Relaxed surfaces of Sb29Ga5In (P3m1)

Miller indices refer to the conventional cell with roughly a = 4.3 Å, c = 64.1 Å. A slab's termination, or an adsorbate's site, needn't be the most stable one. Unless it was free, the lattice is the bulk crystal's, which may come from another functional.

A (01-13) slab (15 Ga, 3 In and 87 Sb atoms), relaxed in r2SCAN+rVV10 with the first 39 atoms held:
105
Lattice="4.338 0 0 -2.169 65.2718 0 0 0 25.1042" pbc="T T F"
Sb 0 13.664 10.533
Sb 2.169 47.63 10.936
Sb 0 55.22 10.877
In 2.169 62.509 10.87
Ga 0 11.042 10.993
Sb 0 39.994 11.003
Sb 0 24.773 11.129
Sb 2.169 32.357 11.071
Sb 2.169 17.383 11.153
Ga 2.169 14.729 11.618
Sb 2.169 56.938 11.847
Sb 0 64.657 11.765
Sb 0 49.334 11.909
Sb 0 34.061 12.043
Sb 2.169 41.696 11.976
Sb 0 19.052 12.132
Sb 2.169 26.492 12.099
Sb 0 3.246 12.36
Sb 0 59.27 12.71
Ga 0 0.627 12.819
Sb 0 44.138 12.82
Sb 2.169 51.761 12.755
Sb 2.169 36.5 12.887
Sb 2.169 6.933 12.985
Sb 2.169 21.363 12.998
Sb 0 28.877 12.952
Ga 2.169 4.32 13.443
Sb 0 10.62 13.61
Sb 0 53.469 13.727
Sb 2.169 61.004 13.677
Sb 2.169 45.84 13.793
Sb 2.169 30.586 13.924
Sb 0 38.201 13.86
Sb 0 23.089 13.967
Ga 0 8.004 14.068
Sb 2.169 14.313 14.234
Sb 0 48.278 14.636
Sb 2.169 55.869 14.577
In 0 63.158 14.571
Sb 0 16.123 7.145
In 0 62.117 7.14
Sb 0 46.547 7.345
Sb 2.169 54.209 7.276
Sb 2.169 38.906 7.414
Sb 2.169 23.76 7.511
Sb 0 31.3 7.48
Ga 0 13.509 7.863
Sb 0 55.957 8.034
Ga 2.169 12.266 8.119
Sb 0 40.669 8.146
Sb 2.169 48.306 8.086
Sb 2.169 33.058 8.216
Sb 2.169 17.674 8.26
Sb 0 25.494 8.285
Sb 2.169 64.019 8.342
Sb 2.169 2.745 8.511
Sb 0 6.357 9.006
Ga 2.169 0.201 9.12
Sb 0 50.877 9.216
Sb 2.169 58.483 9.199
Sb 2.169 43.22 9.329
Sb 0 20.445 9.365
Sb 0 35.59 9.401
Sb 2.169 28.006 9.458
Ga 0 3.777 9.696
Sb 2.169 10.079 9.77
Sb 2.169 52.691 9.776
Sb 0 60.276 9.758
Sb 2.169 37.422 9.931
Sb 0 45.054 9.86
Sb 2.169 22.233 10.001
Sb 0 29.83 10.005
Ga 2.169 7.215 10.246
Ga 2.169 11.694 14.768
Sb 0 17.821 14.923
Sb 2.169 40.785 14.932
Sb 0 33.15 14.999
Sb 2.169 25.547 15.057
Sb 2.169 50.102 15.299
Sb 0 57.646 15.312
Ga 0 15.078 15.543
Sb 2.169 34.981 15.534
Sb 0 42.617 15.465
Sb 2.169 65.221 15.487
Sb 2.169 19.595 15.597
Sb 0 27.371 15.605
Ga 2.169 1.38 15.84
Sb 2.169 3.963 16.165
Sb 0 52.715 16.543
Sb 2.169 60.122 16.496
Ga 2.169 9.409 16.599
Sb 2.169 45.16 16.646
Sb 0 37.527 16.72
Ga 0 5.286 16.77
Sb 0 7.863 16.843
Sb 0 22.268 16.792
Sb 2.169 29.903 16.784
Sb 2.169 54.5 17.198
Sb 0 61.856 17.211
Sb 0 46.954 17.274
Sb 2.169 39.291 17.445
Sb 2.169 12.09 17.465
Sb 0 31.664 17.517
Sb 2.169 24.01 17.558
Sb 0 13.971 17.975

A (0001) slab (5 Ga, 1 In and 29 Sb atoms), relaxed in r2SCAN+rVV10 with the first 29 atoms held:
35
Lattice="4.338 0 0 -2.169 3.7568 0 0 0 76.4831" pbc="T T F"
Sb 0 0 12.413
Sb 0 2.505 14.65
Sb 2.169 1.252 16.16
Sb 0 0 18.417
Sb 0 2.505 19.925
Sb 2.169 1.252 22.184
Sb 0 0 23.692
Sb 0 2.505 25.952
Sb 2.169 1.252 27.46
Sb 0 0 29.717
Sb 0 2.505 31.227
Sb 2.169 1.252 33.472
Sb 0 0 34.986
Sb 0 2.505 37.204
Sb 2.169 1.252 38.728
Sb 0 0 40.876
Sb 0 2.505 42.417
In 2.169 1.252 44.384
Sb 0 0 46.345
Ga 0 2.505 47.386
Sb 0 2.505 50.046
Ga 2.169 1.252 50.916
Sb 2.169 1.252 53.568
Ga 0 0 54.437
Sb 0 0 57.093
Ga 0 2.505 57.96
Sb 0 2.505 60.622
Ga 2.169 1.252 61.484
Sb 2.169 1.252 64.178
Sb 0 0 7.095
Sb 0 2.505 8.6
Sb 2.169 1.252 10.911
Sb 0 0 65.618
Sb 0 2.505 67.843
Sb 2.169 1.252 69.333

A (0 1 -1 13) slab (20 Ga, 4 In and 116 Sb atoms), relaxed in r2SCAN+rVV10 with the first 53 atoms held:
140
Lattice="4.338 0 0 -2.169 80.7378 0 0 0 26.1381" pbc="T T F"
Ga 2.169 2.91 11.047
Sb 0 38.104 11.046
Sb 2.169 40.064 11.13
Sb 2.169 10.859 11.299
Sb 0 33.601 11.322
Sb 2.169 35.565 11.402
Sb 0 29.118 11.582
Sb 2.169 31.09 11.657
Ga 0 12.306 11.772
Sb 0 24.671 11.815
Sb 0 78.493 11.818
Sb 2.169 26.649 11.885
Sb 0 20.288 11.999
In 2.169 76.174 12.007
Sb 2.169 22.22 12.104
Sb 2.169 71.865 12.134
Sb 0 73.85 12.199
Ga 2.169 80.079 12.185
Sb 0 7.294 12.434
Sb 2.169 67.426 12.361
Sb 0 69.397 12.436
Sb 2.169 62.939 12.624
Sb 0 64.902 12.706
Ga 2.169 8.744 12.906
Sb 2.169 58.434 12.902
Sb 0 60.394 12.985
Sb 2.169 16.699 13.153
Sb 2.169 53.921 13.184
Sb 0 55.88 13.269
Sb 2.169 49.406 13.469
Sb 2.169 3.732 13.568
Ga 0 18.142 13.629
Sb 0 51.364 13.554
Sb 2.169 44.891 13.754
Sb 0 46.849 13.839
Ga 0 5.182 14.039
Sb 2.169 40.377 14.038
Sb 0 42.337 14.122
Sb 0 13.131 14.291
Sb 2.169 35.873 14.314
Sb 0 37.838 14.394
Sb 2.169 31.39 14.574
Sb 0 33.362 14.648
Sb 0 0.027 14.809
Ga 2.169 14.579 14.764
Sb 2.169 26.944 14.806
Sb 0 28.922 14.876
Sb 2.169 22.56 14.991
In 0 78.446 14.998
Sb 0 24.492 15.096
Sb 0 74.138 15.126
Ga 2.169 1.614 15.177
Sb 2.169 76.122 15.191
Sb 2.169 11.872 7.025
Sb 2.169 49.433 7.327
Sb 0 79.767 7.312
Sb 0 51.331 7.473
Sb 2.169 44.724 7.568
Sb 0 46.62 7.639
Sb 0 42.049 7.976
Ga 0 12.877 8.067
Sb 2.169 40.192 8.087
Sb 0 8.365 8.198
Sb 0 37.578 8.188
Ga 0 0.005 8.449
Sb 2.169 35.713 8.382
Sb 0 33.102 8.454
Sb 2.169 31.235 8.638
Sb 0 28.63 8.71
Ga 2.169 9.799 8.785
Sb 2.169 17.788 8.757
Sb 2.169 22.266 8.898
Sb 0 24.124 8.944
Sb 2.169 26.761 8.855
Sb 2.169 76.228 9.034
In 0 74.037 9.109
Sb 0 19.637 9.214
Sb 2.169 71.496 9.223
Ga 0 77.871 9.184
Sb 2.169 4.863 9.297
Sb 2.169 66.954 9.485
Sb 0 69.602 9.485
Sb 2.169 62.394 9.746
Sb 0 65.076 9.784
Ga 0 6.328 9.881
Sb 0 60.534 9.919
Sb 2.169 57.911 9.977
Sb 0 14.446 10.2
Sb 2.169 49.054 10.23
Sb 2.169 53.51 10.181
Sb 0 56.059 10.221
Sb 0 51.628 10.377
Sb 2.169 44.547 10.511
Sb 0 47.14 10.49
Sb 0 1.445 10.637
Ga 2.169 15.911 10.62
Sb 0 42.647 10.817
Sb 2.169 9.716 15.44
Sb 2.169 71.67 15.449
Sb 2.169 67.169 15.704
Sb 0 69.748 15.687
Sb 2.169 62.685 15.801
Sb 2.169 58.258 15.945
Sb 0 65.249 15.946
Ga 0 11.138 16.039
Sb 0 19.44 16.005
Sb 0 60.803 15.996
Sb 2.169 53.784 16.242
Sb 0 56.406 16.196
Sb 2.169 49.242 16.385
Sb 0 51.927 16.434
Sb 0 6.013 16.663
Ga 2.169 7.459 16.673
Sb 2.169 44.718 16.686
Sb 0 47.374 16.711
Ga 0 17.092 17.024
Sb 2.169 40.208 17.039
Sb 0 42.851 17.003
Sb 2.169 15.614 17.287
Ga 2.169 20.795 17.265
Sb 2.169 35.708 17.327
Sb 0 38.345 17.275
Sb 0 33.844 17.527
Ga 0 3.573 17.597
Sb 2.169 31.207 17.593
Sb 2.169 26.628 17.833
Sb 0 29.343 17.765
Sb 2.169 2.149 17.893
In 2.169 80.465 17.875
Sb 0 24.751 17.985
Sb 2.169 76.48 18.078
Sb 0 78.389 18.199
Ga 2.169 13.179 18.269
Sb 2.169 72.201 18.305
Sb 0 74.063 18.271
Sb 0 11.757 18.647
Sb 2.169 67.668 18.559
Sb 0 69.566 18.631
Sb 2.169 62.97 18.705
Sb 0 64.868 18.852

A (0 1 -1 12) slab (20 Ga, 4 In and 116 Sb atoms), relaxed in r2SCAN+rVV10 with the first 61 atoms held:
140
Lattice="4.338 0 0 0 78.5223 0 0 0 26.1731" pbc="T T F"
Ga 2.169 7.366 10.772
Ga 2.169 20.332 10.856
Sb 2.169 2.185 11.345
Sb 2.169 15.299 11.326
Sb 0 74.073 11.409
In 0 78.383 11.446
Sb 0 69.628 11.467
Sb 2.169 76.053 11.55
Sb 0 65.135 11.559
Sb 2.169 71.595 11.617
Sb 0 60.622 11.664
Sb 2.169 67.093 11.715
Ga 0 3.756 11.773
Sb 0 56.102 11.775
Sb 2.169 62.578 11.822
Ga 0 16.728 11.854
Sb 0 51.579 11.887
Sb 2.169 58.056 11.934
Sb 0 47.056 12
Sb 2.169 53.532 12.047
Sb 0 42.535 12.111
Sb 0 38.024 12.216
Sb 2.169 49.01 12.159
Sb 0 11.694 12.325
Sb 0 33.534 12.305
Sb 2.169 44.49 12.27
Sb 0 24.695 12.385
Sb 0 29.082 12.368
Sb 2.169 39.984 12.371
Sb 2.169 31.056 12.513
Sb 2.169 35.502 12.454
Sb 2.169 26.621 12.564
Ga 2.169 13.124 12.851
Sb 2.169 8.091 13.322
Sb 2.169 21.064 13.401
Ga 0 9.522 13.847
Ga 0 22.489 13.932
Sb 0 4.342 14.421
Sb 0 17.456 14.402
In 2.169 2.017 14.522
Sb 2.169 71.785 14.543
Sb 2.169 76.229 14.485
Sb 2.169 67.292 14.635
Sb 0 78.21 14.626
Sb 2.169 62.779 14.74
Sb 0 73.752 14.693
Ga 2.169 5.913 14.849
Sb 0 69.25 14.791
Ga 2.169 18.884 14.93
Sb 2.169 58.259 14.851
Sb 0 64.735 14.898
Sb 2.169 53.736 14.963
Sb 0 60.213 15.01
Sb 2.169 49.213 15.076
Sb 0 55.689 15.123
Sb 2.169 44.691 15.187
Sb 0 51.167 15.235
Sb 2.169 40.181 15.292
Sb 0 46.647 15.346
Sb 2.169 13.851 15.401
Sb 2.169 35.691 15.381
Sb 2.169 3.631 6.894
Sb 2.169 16.45 7.087
Ga 0 4.561 8.069
Sb 0 12.911 8.144
Ga 0 17.416 8.163
Sb 0 0.028 8.477
Sb 0 73.799 8.501
In 2.169 76.372 8.459
Sb 0 69.264 8.584
Sb 2.169 71.91 8.561
Ga 2.169 1.668 8.695
Sb 0 64.738 8.677
Sb 2.169 67.388 8.691
Ga 2.169 14.322 8.779
Sb 0 60.211 8.784
Sb 2.169 62.865 8.805
Sb 0 55.686 8.894
Sb 2.169 58.34 8.921
Sb 0 51.162 9.005
Sb 2.169 53.816 9.036
Sb 2.169 9.375 9.091
Sb 2.169 22.284 9.07
Sb 0 46.642 9.111
Sb 0 42.131 9.196
Sb 2.169 49.291 9.151
Sb 0 37.645 9.294
Sb 2.169 44.77 9.267
Sb 2.169 26.761 9.441
Sb 0 33.169 9.414
Sb 2.169 40.267 9.37
Sb 0 28.627 9.496
Sb 2.169 35.782 9.459
Sb 0 24.112 9.581
Sb 2.169 31.284 9.562
Ga 0 10.81 9.746
Sb 0 5.918 10.314
Sb 0 18.905 10.351
Sb 0 42.12 15.301
Sb 0 37.618 15.393
Sb 2.169 26.575 15.573
Sb 0 33.027 15.608
Sb 0 28.467 15.655
Sb 2.169 31.107 15.732
Ga 0 15.305 15.999
Sb 0 23.54 16.414
Sb 0 10.158 16.525
Ga 2.169 11.596 16.64
Ga 0 21.147 17.323
In 0 3.785 17.407
Ga 0 7.685 17.382
Sb 2.169 19.677 17.542
Sb 0 78.425 17.518
Sb 2.169 6.241 17.587
Sb 2.169 71.514 17.565
Sb 0 74.087 17.59
Sb 2.169 75.97 17.573
Sb 2.169 67.011 17.65
Sb 0 69.638 17.677
Ga 2.169 24.775 17.784
Sb 2.169 62.497 17.754
Sb 0 65.138 17.781
Sb 2.169 1.783 17.944
Sb 2.169 57.974 17.863
Sb 0 60.625 17.891
Sb 2.169 53.449 17.976
Sb 0 56.104 18.003
Sb 2.169 48.92 18.093
Sb 0 51.578 18.115
Sb 0 42.511 18.209
Sb 2.169 44.377 18.188
Sb 0 47.049 18.224
Sb 0 38.017 18.294
Sb 2.169 39.884 18.301
Ga 2.169 17.181 18.368
Sb 2.169 35.383 18.414
Sb 0 33.512 18.463
Sb 0 28.727 18.551
Sb 2.169 30.626 18.641
Sb 0 15.745 18.653

A (01-13) slab (15 Ga, 3 In and 87 Sb atoms), relaxed in r2SCAN+rVV10 with the first 38 atoms held:
105
Lattice="4.338 0 0 -2.169 65.2718 0 0 0 25.2757" pbc="T T F"
Sb 2.169 23.738 10.603
Ga 2.169 8.653 10.705
Sb 0 14.962 10.87
Sb 0 56.518 11.214
In 2.169 63.807 11.207
Ga 0 12.339 11.33
Sb 0 41.292 11.34
Sb 2.169 48.927 11.273
Sb 2.169 33.655 11.408
Sb 2.169 18.68 11.49
Sb 0 26.07 11.466
Ga 2.169 16.026 11.955
Sb 2.169 0.683 12.102
Sb 0 50.631 12.246
Sb 2.169 58.236 12.184
Sb 2.169 42.993 12.313
Sb 2.169 27.789 12.436
Sb 0 35.358 12.38
Sb 0 20.349 12.469
Sb 0 4.544 12.697
Sb 0 60.567 13.047
Sb 2.169 53.058 13.091
Ga 0 1.924 13.156
Sb 2.169 37.797 13.224
Sb 0 45.435 13.156
Sb 2.169 8.23 13.322
Sb 2.169 22.66 13.335
Sb 0 30.174 13.289
Ga 2.169 5.617 13.78
Sb 0 11.918 13.947
Sb 2.169 62.301 14.014
Sb 2.169 47.137 14.13
Sb 0 54.766 14.064
Sb 0 39.498 14.197
Sb 0 24.387 14.304
Sb 2.169 31.883 14.261
Ga 0 9.302 14.405
Sb 2.169 15.61 14.571
Sb 2.169 14.721 6.732
Sb 0 18.001 7.509
Sb 2.169 55.444 7.615
In 0 63.469 7.565
Sb 0 47.828 7.685
Sb 0 32.6 7.818
Sb 2.169 40.203 7.753
Sb 2.169 25.051 7.958
Ga 2.169 12.689 8.161
Ga 0 15.443 8.271
Sb 2.169 49.592 8.414
Sb 0 57.202 8.354
Sb 0 41.966 8.483
Sb 0 26.827 8.611
Sb 2.169 34.358 8.552
Sb 0 0.105 8.671
Sb 2.169 19.433 8.746
Sb 2.169 4.122 8.895
Ga 2.169 1.564 9.433
Sb 0 7.775 9.44
Sb 0 52.141 9.6
Sb 2.169 59.745 9.561
Sb 0 36.887 9.738
Sb 2.169 44.513 9.669
Sb 0 21.974 9.832
Sb 2.169 29.296 9.797
Ga 0 5.167 10.077
Sb 2.169 53.971 10.139
Sb 0 61.554 10.132
Sb 0 46.345 10.201
Sb 2.169 11.28 10.282
Sb 0 31.124 10.342
Sb 2.169 38.718 10.27
In 0 64.738 15.004
Ga 2.169 13.003 15.05
Sb 2.169 57.258 15.139
Sb 0 49.697 15.193
Sb 0 19.148 15.284
Sb 0 34.445 15.337
Sb 2.169 42.079 15.269
Sb 2.169 26.836 15.404
Sb 0 1.362 15.746
Sb 2.169 51.527 15.73
Sb 0 59.05 15.746
Sb 0 43.91 15.8
Sb 0 28.664 15.947
Sb 2.169 36.277 15.87
Ga 0 16.48 15.994
Sb 2.169 20.892 15.973
Sb 2.169 4.985 16.439
Sb 2.169 61.477 16.825
Ga 0 6.371 16.863
Sb 0 54.033 16.908
Sb 2.169 46.453 16.986
Sb 0 8.99 17.107
Sb 0 23.558 17.127
Sb 2.169 31.203 17.124
Sb 0 38.827 17.056
Ga 2.169 2.176 17.369
Ga 2.169 10.461 17.456
Sb 0 63.234 17.475
Sb 2.169 12.984 17.696
Sb 0 48.216 17.711
Sb 2.169 55.782 17.653
Sb 2.169 40.591 17.783
Sb 2.169 25.289 17.911
Sb 0 32.963 17.857

A (0001) slab (5 Ga, 1 In and 29 Sb atoms), relaxed in r2SCAN+rVV10 with the first 29 atoms held:
35
Lattice="4.338 0 0 -2.169 3.7568 0 0 0 76.4834" pbc="T T F"
Sb 0 0 12.639
Ga 0 2.505 13.68
Sb 0 2.505 16.34
Ga 2.169 1.252 17.21
Sb 2.169 1.252 19.862
Ga 0 0 20.731
Sb 0 0 23.387
Ga 0 2.505 24.254
Sb 0 2.505 26.916
Ga 2.169 1.252 27.778
Sb 2.169 1.252 30.472
Sb 0 0 31.947
Sb 0 2.505 34.074
Sb 2.169 1.252 35.607
Sb 0 0 37.755
Sb 0 2.505 39.281
Sb 2.169 1.252 41.483
Sb 0 0 42.998
Sb 0 2.505 45.236
Sb 2.169 1.252 46.746
Sb 0 0 49.002
Sb 0 2.505 50.51
Sb 2.169 1.252 52.77
Sb 0 0 54.278
Sb 0 2.505 56.538
Sb 2.169 1.252 58.046
Sb 0 0 60.302
Sb 0 2.505 61.813
Sb 2.169 1.252 64.057
Sb 0 0 7.17
Sb 0 2.505 8.669
In 2.169 1.252 10.688
Sb 0 0 65.558
Sb 0 2.505 67.876
Sb 2.169 1.252 69.383

A (0 1 -1 15) slab (20 Ga, 4 In and 116 Sb atoms), relaxed in r2SCAN+rVV10 with the first 52 atoms held:
140
Lattice="4.338 0 0 -2.169 85.4924 0 0 0 25.8607" pbc="T T F"
Sb 2.169 67.838 10.931
Sb 0 58.279 10.983
Sb 0 77.27 10.99
Sb 0 31.387 11.241
Sb 2.169 33.347 11.189
Ga 2.169 59.887 11.239
Sb 0 8.505 11.315
In 2.169 55.979 11.334
Ga 0 69.317 11.3
Sb 2.169 6.532 11.379
Ga 2.169 78.743 11.364
Sb 0 53.674 11.689
Sb 0 26.903 11.841
Sb 2.169 28.862 11.789
Sb 2.169 51.69 11.763
Sb 2.169 2.113 11.922
Sb 0 4.091 11.853
Sb 0 49.249 12.237
Sb 2.169 47.277 12.3
Sb 0 64.364 12.311
Sb 0 22.419 12.441
Sb 2.169 24.378 12.389
Sb 2.169 73.791 12.374
Sb 0 83.246 12.413
Sb 2.169 85.18 12.383
Ga 2.169 65.844 12.679
Ga 0 75.268 12.745
Sb 0 44.784 12.82
Sb 2.169 42.82 12.877
Sb 0 17.936 13.04
Sb 2.169 19.896 12.987
Sb 0 40.307 13.415
Sb 2.169 38.345 13.469
Sb 0 13.462 13.631
Sb 2.169 15.428 13.573
Sb 2.169 60.755 13.809
Sb 0 70.315 13.756
Sb 2.169 79.746 13.815
Sb 0 35.823 14.014
Sb 2.169 10.981 14.14
Sb 2.169 33.864 14.066
Ga 0 62.363 14.064
Ga 2.169 71.793 14.125
Sb 0 9.008 14.204
In 0 58.455 14.159
Ga 0 81.219 14.189
Sb 2.169 56.15 14.514
Sb 0 31.339 14.614
Sb 0 54.166 14.588
Sb 0 4.589 14.747
Sb 2.169 6.567 14.679
Sb 2.169 29.379 14.666
Sb 0 39.827 7.335
Sb 2.169 37.932 7.381
Sb 0 35.145 7.875
Sb 0 65.038 7.95
Sb 2.169 74.497 7.994
Sb 2.169 10.452 8.102
Sb 2.169 33.3 8.15
Sb 2.169 55.659 8.158
Sb 0 8.586 8.294
Sb 0 30.657 8.419
Sb 2.169 5.874 8.542
In 0 53.497 8.616
Ga 0 57.123 8.622
Sb 0 4.022 8.816
Sb 2.169 28.817 8.779
Sb 2.169 51.039 8.906
Ga 2.169 66.115 8.928
Sb 0 26.181 9.016
Ga 0 75.559 8.971
Sb 2.169 1.382 9.105
Sb 0 49.162 9.12
Sb 2.169 61.671 9.314
Sb 2.169 85.012 9.282
Sb 2.169 24.338 9.432
Sb 2.169 46.605 9.413
Sb 0 71.127 9.396
Sb 2.169 80.495 9.377
Sb 0 21.674 9.611
Sb 0 82.371 9.685
Sb 0 44.763 9.757
Sb 2.169 19.833 9.917
Sb 2.169 42.227 9.917
Ga 0 63.135 9.887
Ga 2.169 72.579 9.919
Sb 0 17.239 10.156
Sb 0 40.357 10.214
Sb 2.169 37.794 10.324
Sb 2.169 15.407 10.522
Sb 0 12.888 10.68
Sb 0 35.903 10.679
Sb 2.169 11.018 10.967
Sb 2.169 51.72 14.955
Sb 2.169 66.911 15.135
Sb 2.169 1.92 15.212
Sb 0 26.824 15.174
Sb 0 49.834 15.195
Sb 0 76.447 15.175
Sb 2.169 47.322 15.347
Sb 0 0.025 15.367
Sb 2.169 24.934 15.531
Sb 0 22.374 15.637
Ga 0 68.387 15.59
Sb 0 45.486 15.71
Ga 2.169 77.903 15.745
Sb 2.169 20.506 15.941
Sb 2.169 42.897 15.948
Sb 0 17.965 16.095
Sb 0 41.053 16.246
Ga 2.169 64.581 16.288
Sb 2.169 38.39 16.425
Sb 2.169 16.13 16.451
Ga 0 74.226 16.48
Sb 0 82.451 16.568
Sb 0 13.539 16.723
Sb 0 63.135 16.708
Sb 2.169 72.786 16.69
Sb 0 36.546 16.839
In 2.169 60.726 16.909
Sb 2.169 11.689 16.976
Sb 2.169 33.911 17.077
Sb 0 9.024 17.226
Sb 0 58.586 17.253
Sb 0 32.071 17.436
Sb 2.169 56.674 17.366
Sb 2.169 7.175 17.534
Ga 2.169 83.855 17.604
Sb 2.169 29.428 17.705
Sb 0 54.129 17.693
Ga 0 80.108 17.714
Sb 0 4.423 17.763
Sb 2.169 52.262 17.816
Ga 2.169 70.417 17.832
Sb 2.169 2.561 18.046
Sb 0 27.583 17.978
Sb 0 69.021 18.219
Sb 2.169 78.679 18.268
Sb 0 22.901 18.516
Sb 2.169 24.796 18.475

A (0 1 -1 15) slab (20 Ga, 4 In and 116 Sb atoms), relaxed in r2SCAN+rVV10 with the first 54 atoms held:
140
Lattice="4.338 0 0 -2.169 85.4924 0 0 0 25.5651" pbc="T T F"
Sb 0 12.951 10.748
Sb 2.169 10.986 10.806
Sb 2.169 67.838 10.931
Sb 0 58.279 10.983
Sb 0 77.27 10.99
Sb 0 31.387 11.241
Sb 2.169 33.347 11.189
Ga 2.169 59.887 11.239
Sb 0 8.505 11.315
In 2.169 55.979 11.334
Ga 0 69.317 11.3
Sb 2.169 6.532 11.379
Ga 2.169 78.743 11.364
Sb 0 53.674 11.689
Sb 0 26.903 11.841
Sb 2.169 28.862 11.789
Sb 2.169 51.69 11.763
Sb 2.169 2.113 11.922
Sb 0 4.091 11.853
Sb 0 49.249 12.237
Sb 2.169 47.277 12.3
Sb 0 64.364 12.311
Sb 0 22.419 12.441
Sb 2.169 24.378 12.389
Sb 2.169 73.791 12.374
Sb 0 83.246 12.413
Sb 2.169 85.18 12.383
Ga 2.169 65.844 12.679
Ga 0 75.268 12.745
Sb 0 44.784 12.82
Sb 2.169 42.82 12.877
Sb 0 17.936 13.04
Sb 2.169 19.896 12.987
Sb 0 40.307 13.415
Sb 2.169 38.345 13.469
Sb 0 13.462 13.631
Sb 2.169 15.428 13.573
Sb 2.169 60.755 13.809
Sb 0 70.315 13.756
Sb 2.169 79.746 13.815
Sb 0 35.823 14.014
Sb 2.169 10.981 14.14
Sb 2.169 33.864 14.066
Ga 0 62.363 14.064
Ga 2.169 71.793 14.125
Sb 0 9.008 14.204
In 0 58.455 14.159
Ga 0 81.219 14.189
Sb 2.169 56.15 14.514
Sb 0 31.339 14.614
Sb 0 54.166 14.588
Sb 0 4.589 14.747
Sb 2.169 6.567 14.679
Sb 2.169 29.379 14.666
Sb 0 39.825 7.336
Sb 2.169 37.93 7.382
Sb 2.169 14.906 7.534
Sb 0 13.041 7.73
Sb 0 35.145 7.877
Sb 0 65.037 7.95
Sb 2.169 10.314 7.98
Sb 2.169 74.496 7.995
Sb 2.169 33.299 8.151
Sb 2.169 55.661 8.155
Sb 0 8.463 8.284
Sb 0 30.656 8.424
Sb 2.169 5.854 8.54
In 0 53.495 8.617
Ga 0 57.121 8.623
Sb 0 4.003 8.825
Sb 2.169 28.813 8.77
Sb 2.169 51.04 8.905
Ga 2.169 66.114 8.928
Sb 0 26.154 9.017
Ga 0 75.559 8.971
Sb 2.169 1.379 9.102
Sb 0 49.162 9.118
Sb 2.169 24.306 9.294
Sb 2.169 61.67 9.313
Sb 2.169 85.008 9.274
Sb 2.169 46.606 9.413
Sb 0 71.126 9.395
Sb 2.169 80.494 9.376
Sb 0 21.713 9.565
Sb 0 82.369 9.686
Sb 0 44.764 9.756
Sb 2.169 19.88 9.931
Sb 2.169 42.229 9.918
Ga 0 63.134 9.887
Ga 2.169 72.579 9.919
Sb 0 17.351 10.098
Sb 0 40.358 10.214
Sb 2.169 37.795 10.326
Sb 2.169 15.483 10.398
Sb 0 35.903 10.68
Sb 0 26.839 15.027
Sb 2.169 51.72 14.956
Sb 2.169 66.912 15.134
Sb 2.169 1.914 15.203
Sb 0 49.833 15.195
Sb 0 76.447 15.175
Sb 2.169 24.972 15.327
Sb 2.169 47.322 15.347
Sb 0 0.022 15.363
Sb 0 22.437 15.5
Ga 0 68.388 15.59
Sb 0 45.486 15.71
Ga 2.169 77.904 15.746
Sb 2.169 20.603 15.864
Sb 2.169 42.896 15.949
Sb 0 18.01 16.138
Sb 0 41.053 16.246
Ga 2.169 64.582 16.288
Sb 2.169 16.162 16.404
Sb 2.169 38.387 16.428
Ga 0 74.224 16.477
Sb 0 13.509 16.648
Sb 0 82.457 16.564
Sb 0 63.136 16.707
Sb 2.169 72.785 16.69
Sb 0 36.542 16.838
In 2.169 60.727 16.908
Sb 2.169 11.662 16.977
Sb 2.169 33.889 17.086
Sb 0 9.022 17.228
Sb 0 58.588 17.257
Sb 0 32.046 17.436
Sb 2.169 56.676 17.364
Sb 2.169 7.174 17.53
Ga 2.169 83.859 17.608
Sb 2.169 29.294 17.68
Sb 0 54.13 17.696
Ga 0 80.114 17.711
Sb 0 4.424 17.766
Sb 2.169 52.263 17.815
Ga 2.169 70.416 17.833
Sb 0 27.431 17.89
Sb 2.169 2.56 18.036
Sb 0 69.021 18.219
Sb 2.169 78.687 18.268
